Relaxed crystal structures

WMo5 (Cmmm), relaxed in r2SCAN:
{"group": "Cmmm", "cell": {"a": 3.153, "b": 13.38, "c": 4.461}, "sites": [["W", "2a", 0, 0, 0], ["Mo", "2c", 0.5, 0, 0.5], ["Mo", "4i", 0, 0.3334, 0], ["Mo", "4j", 0, 0.1667, 0.5]]}

Sc5Mo2 (I4/mmm), relaxed in r2SCAN:
{"group": "I4/mmm", "cell": {"a": 3.236, "c": 29.327}, "sites": [["Sc", "2a", 0, 0, 0], ["Sc", "4e", 0, 0, 0.1659], ["Sc", "4e", 0, 0, 0.4206], ["Mo", "4e", 0, 0, 0.2734]]}

Sc5Mo2 (C2/m), relaxed in r2SCAN:
{"group": "C2/m", "cell": {"a": 11.156, "b": 3.347, "c": 8.099, "beta": 97.98}, "sites": [["Sc", "2a", 0, 0, 0], ["Sc", "4i", 0.1235, 0, 0.4498], ["Sc", "4i", 0.2563, 0, 0.8364], ["Mo", "4i", 0.4455, 0, 0.2795]]}

PrTb3 (P63/mmc), relaxed in r2SCAN:
{"group": "P6_3/mmc", "cell": {"a": 7.357, "c": 5.807}, "sites": [["Pr", "2c", "1/3", "2/3", 0.25], ["Tb", "6h", 0.8356, 0.6712, 0.25]]}
